Relaxed structures from a DFT study of AlCl3 adsorbed on Ge(100)-(2×1), with one SH and one H on each dimer, and every SH on the same side of the row

They can include metastable forms and reference structures, such as a clean host or a free molecule. Learned potentials proposed many of the starting structures, and made any amorphous part.

A slab (Ge56H24S4), relaxed in r2SCAN+rVV10 with the first 32 atoms held:
84
Lattice="11.3135 0 0 0 11.3135 0 0 0 29" pbc="T T F"
H 3.677 0.849 5.008
H 9.332 0.846 5.002
H 4.809 1.98 5.006
H 10.468 1.982 5.001
H 0.847 3.673 5.001
H 6.505 3.678 5.008
H 1.982 4.81 5.002
H 7.637 4.81 5.006
H 3.675 6.502 5
H 9.333 6.506 5.008
H 4.812 7.638 5.001
H 10.465 7.64 5.005
H 0.85 9.334 5.009
H 6.503 9.33 5.001
H 1.98 10.467 5.006
H 7.641 10.466 5
Ge 2.828 0 5.938
Ge 8.485 0 5.938
Ge 0 2.828 5.938
Ge 5.657 2.828 5.938
Ge 2.828 5.657 5.938
Ge 8.485 5.657 5.938
Ge 0 8.485 5.938
Ge 5.657 8.485 5.938
Ge 1.414 1.414 7.353
Ge 7.071 1.414 7.353
Ge 4.243 4.243 7.353
Ge 9.899 4.243 7.353
Ge 1.414 7.071 7.353
Ge 7.071 7.071 7.353
Ge 4.243 9.899 7.353
Ge 9.899 9.899 7.353
Ge 11.292 0.022 8.762
Ge 8.508 2.806 8.756
Ge 2.806 2.85 8.761
Ge 0.022 5.634 8.757
Ge 5.635 5.679 8.762
Ge 2.848 8.466 8.757
Ge 8.463 8.507 8.761
Ge 5.677 11.293 8.757
Ge 4.242 1.413 10.088
Ge 7.073 4.24 10.085
Ge 9.903 7.071 10.084
Ge 1.417 9.9 10.09
Ge 9.897 1.417 10.254
Ge 1.412 4.243 10.254
Ge 4.237 7.074 10.251
Ge 7.067 9.902 10.251
Ge 8.496 5.647 11.447
Ge 5.666 2.82 11.45
Ge 0.01 8.476 11.451
Ge 2.837 11.308 11.459
Ge 8.476 0.007 11.709
Ge 11.31 2.833 11.716
Ge 2.82 5.665 11.71
Ge 5.645 8.495 11.708
Ge 1.493 1.338 12.998
Ge 6.985 1.485 13.022
Ge 4.314 4.163 12.982
Ge 9.827 4.327 13.021
Ge 7.147 6.998 12.976
Ge 1.332 7.149 13.025
Ge 9.976 9.825 12.98
Ge 4.166 9.983 13.028
Ge 6.209 5.109 14.227
Ge 9.006 7.965 14.24
Ge 5.126 0.531 14.296
Ge 3.351 2.313 14.264
Ge 7.974 3.338 14.272
Ge 10.784 6.187 14.292
Ge 2.299 9.014 14.28
Ge 0.52 10.79 14.256
H 5.495 0.169 15.741
H 8.312 3.003 15.732
H 11.137 5.83 15.742
H 2.659 8.65 15.73
H 4.918 6.566 16.151
S 11.262 0.208 16.292
S 2.652 2.957 16.289
S 8.387 8.735 16.256
S 5.786 5.569 16.404
H 3.71 3.775 16.489
H 7.782 7.587 16.628
H 10.625 10.385 16.642

A slab (AlCl3Ge56H24S4), relaxed in r2SCAN+rVV10 with the first 32 atoms held:
88
Lattice="11.3135 0 0 0 11.3135 0 0 0 33" pbc="T T F"
H 3.677 0.849 5.008
H 9.332 0.846 5.002
H 4.809 1.98 5.006
H 10.468 1.982 5.001
H 0.847 3.673 5.001
H 6.505 3.678 5.008
H 1.982 4.81 5.002
H 7.637 4.81 5.006
H 3.675 6.502 5
H 9.333 6.506 5.008
H 4.812 7.638 5.001
H 10.465 7.64 5.005
H 0.85 9.334 5.009
H 6.503 9.33 5.001
H 1.98 10.467 5.006
H 7.641 10.466 5
Ge 2.828 0 5.938
Ge 8.485 0 5.938
Ge 0 2.828 5.938
Ge 5.657 2.828 5.938
Ge 2.828 5.657 5.938
Ge 8.485 5.657 5.938
Ge 0 8.485 5.938
Ge 5.657 8.485 5.938
Ge 1.414 1.414 7.353
Ge 7.071 1.414 7.353
Ge 4.243 4.243 7.353
Ge 9.899 4.243 7.353
Ge 1.414 7.071 7.353
Ge 7.071 7.071 7.353
Ge 4.243 9.899 7.353
Ge 9.899 9.899 7.353
Ge 11.291 0.021 8.762
Ge 8.509 2.801 8.755
Ge 2.805 2.852 8.763
Ge 0.024 5.635 8.756
Ge 5.634 5.679 8.759
Ge 2.846 8.467 8.758
Ge 8.463 8.508 8.763
Ge 5.678 11.294 8.756
Ge 4.243 1.413 10.086
Ge 7.069 4.233 10.075
Ge 9.908 7.072 10.085
Ge 1.415 9.903 10.093
Ge 4.238 7.075 10.25
Ge 9.896 1.41 10.257
Ge 1.409 4.245 10.258
Ge 7.071 9.907 10.254
Ge 5.666 2.819 11.449
Ge 8.503 5.631 11.429
Ge 0.006 8.483 11.461
Ge 2.838 11.31 11.457
Ge 8.473 0.008 11.726
Ge 11.306 2.827 11.714
Ge 2.82 5.671 11.713
Ge 5.642 8.503 11.704
Ge 7.14 6.974 12.94
Ge 1.492 1.336 12.994
Ge 6.982 1.499 13.032
Ge 4.311 4.16 12.979
Ge 9.812 4.312 13.02
Ge 1.336 7.16 13.028
Ge 9.986 9.834 13.01
Ge 4.16 9.986 13.032
Ge 6.19 5.122 14.233
Ge 9.031 7.901 14.189
Ge 5.12 0.538 14.295
Ge 3.342 2.317 14.273
Ge 7.963 3.346 14.306
Ge 10.831 6.128 14.294
Ge 2.305 9.015 14.307
Ge 0.533 10.804 14.29
H 5.488 0.172 15.74
H 8.307 2.97 15.748
H 11.234 5.716 15.702
H 2.704 8.643 15.742
H 4.455 6.388 15.878
H 7.093 7.747 16.233
S 8.116 8.656 16.206
S 11.281 0.36 16.26
S 2.673 2.965 16.303
S 5.588 5.803 16.317
H 3.735 3.78 16.483
H 11.138 10.485 16.885
Cl 0.035 8.094 17.435
Cl 8.963 5.448 17.452
Al 9.345 7.496 17.872
Cl 8.564 8.224 19.672

A slab (AlCl3Ge56H24S4), relaxed in r2SCAN+rVV10 with the first 32 atoms held:
88
Lattice="11.3135 0 0 0 11.3135 0 0 0 33" pbc="T T F"
H 3.677 0.849 5.008
H 9.332 0.846 5.002
H 4.809 1.98 5.006
H 10.468 1.982 5.001
H 0.847 3.673 5.001
H 6.505 3.678 5.008
H 1.982 4.81 5.002
H 7.637 4.81 5.006
H 3.675 6.502 5
H 9.333 6.506 5.008
H 4.812 7.638 5.001
H 10.465 7.64 5.005
H 0.85 9.334 5.009
H 6.503 9.33 5.001
H 1.98 10.467 5.006
H 7.641 10.466 5
Ge 2.828 0 5.938
Ge 8.485 0 5.938
Ge 0 2.828 5.938
Ge 5.657 2.828 5.938
Ge 2.828 5.657 5.938
Ge 8.485 5.657 5.938
Ge 0 8.485 5.938
Ge 5.657 8.485 5.938
Ge 1.414 1.414 7.353
Ge 7.071 1.414 7.353
Ge 4.243 4.243 7.353
Ge 9.899 4.243 7.353
Ge 1.414 7.071 7.353
Ge 7.071 7.071 7.353
Ge 4.243 9.899 7.353
Ge 9.899 9.899 7.353
Ge 11.287 0.023 8.758
Ge 8.499 2.809 8.76
Ge 2.814 2.85 8.761
Ge 0.03 5.633 8.756
Ge 5.636 5.672 8.764
Ge 2.853 8.455 8.755
Ge 8.463 8.51 8.758
Ge 5.676 11.299 8.76
Ge 4.252 1.425 10.101
Ge 7.061 4.234 10.104
Ge 9.908 7.074 10.072
Ge 1.413 9.891 10.07
Ge 7.065 9.903 10.249
Ge 9.891 1.419 10.25
Ge 1.434 4.25 10.255
Ge 4.234 7.053 10.257
Ge 8.505 5.653 11.432
Ge 0.015 8.473 11.442
Ge 2.834 11.296 11.427
Ge 5.652 2.833 11.508
Ge 8.469 0.011 11.711
Ge 0.002 2.843 11.688
Ge 5.641 8.485 11.693
Ge 2.827 5.659 11.755
Ge 1.476 1.321 12.95
Ge 9.843 4.332 12.992
Ge 7.166 7.013 12.96
Ge 1.332 7.162 13.037
Ge 9.979 9.829 12.958
Ge 4.151 9.965 12.996
Ge 6.997 1.487 13.055
Ge 4.313 4.175 13.099
Ge 3.347 2.214 14.242
Ge 6.297 5.118 14.24
Ge 9.032 7.968 14.227
Ge 0.512 10.797 14.239
Ge 5.143 0.463 14.296
Ge 8.042 3.328 14.289
Ge 10.787 6.184 14.284
Ge 2.29 9.033 14.282
H 5.45 0.037 15.734
H 8.466 3.018 15.724
Cl 2.893 5.644 15.691
H 11.091 5.828 15.743
H 2.657 8.719 15.736
H 5.479 7.022 16.108
S 11.232 0.196 16.275
S 2.463 2.658 16.347
S 8.503 8.77 16.261
S 6.067 5.851 16.426
H 10.56 10.375 16.57
H 8.336 7.566 16.839
H 2.958 1.536 16.906
Cl 5.693 2.821 16.85
Al 4.135 4.364 17.005
Cl 3.71 4.808 19.017

A slab (Ge56H24S4), relaxed in r2SCAN+rVV10 with the first 32 atoms held:
84
Lattice="11.3135 0 0 0 11.3135 0 0 0 29" pbc="T T F"
H 3.677 0.849 5.008
H 9.332 0.846 5.002
H 4.809 1.98 5.006
H 10.468 1.982 5.001
H 0.847 3.673 5.001
H 6.505 3.678 5.008
H 1.982 4.81 5.002
H 7.637 4.81 5.006
H 3.675 6.502 5
H 9.333 6.506 5.008
H 4.812 7.638 5.001
H 10.465 7.64 5.005
H 0.85 9.334 5.009
H 6.503 9.33 5.001
H 1.98 10.467 5.006
H 7.641 10.466 5
Ge 2.828 0 5.938
Ge 8.485 0 5.938
Ge 0 2.828 5.938
Ge 5.657 2.828 5.938
Ge 2.828 5.657 5.938
Ge 8.485 5.657 5.938
Ge 0 8.485 5.938
Ge 5.657 8.485 5.938
Ge 1.414 1.414 7.353
Ge 7.071 1.414 7.353
Ge 4.243 4.243 7.353
Ge 9.899 4.243 7.353
Ge 1.414 7.071 7.353
Ge 7.071 7.071 7.353
Ge 4.243 9.899 7.353
Ge 9.899 9.899 7.353
Ge 11.292 0.021 8.761
Ge 8.507 2.807 8.756
Ge 2.807 2.85 8.761
Ge 0.021 5.636 8.757
Ge 5.636 5.679 8.762
Ge 2.85 8.464 8.757
Ge 8.463 8.507 8.762
Ge 5.678 11.292 8.757
Ge 4.246 1.414 10.087
Ge 7.075 4.242 10.086
Ge 9.903 7.07 10.087
Ge 1.418 9.899 10.087
Ge 9.896 1.416 10.252
Ge 1.41 4.244 10.252
Ge 4.239 7.073 10.252
Ge 7.067 9.9 10.252
Ge 5.669 2.821 11.452
Ge 8.497 5.649 11.452
Ge 0.011 8.477 11.452
Ge 2.84 11.305 11.453
Ge 8.476 0.006 11.71
Ge 11.305 2.834 11.71
Ge 2.82 5.664 11.709
Ge 5.649 8.491 11.712
Ge 1.49 1.337 12.983
Ge 6.994 1.494 13.024
Ge 4.318 4.167 12.982
Ge 9.822 4.321 13.024
Ge 7.147 6.994 12.984
Ge 1.337 7.15 13.024
Ge 9.976 9.824 12.982
Ge 4.165 9.978 13.026
Ge 3.362 2.3 14.242
Ge 6.189 5.128 14.246
Ge 9.02 7.957 14.243
Ge 0.533 10.784 14.244
Ge 5.136 0.523 14.287
Ge 7.964 3.351 14.287
Ge 10.792 6.179 14.285
Ge 2.307 9.007 14.287
H 5.489 0.174 15.739
H 8.318 2.998 15.738
H 11.144 5.828 15.738
H 2.657 8.655 15.739
S 11.306 0.245 16.282
S 2.822 3.079 16.279
S 5.646 5.9 16.283
S 8.478 8.731 16.28
H 2.34 1.907 16.736
H 5.13 4.734 16.72
H 7.983 7.56 16.727
H 10.811 10.387 16.729
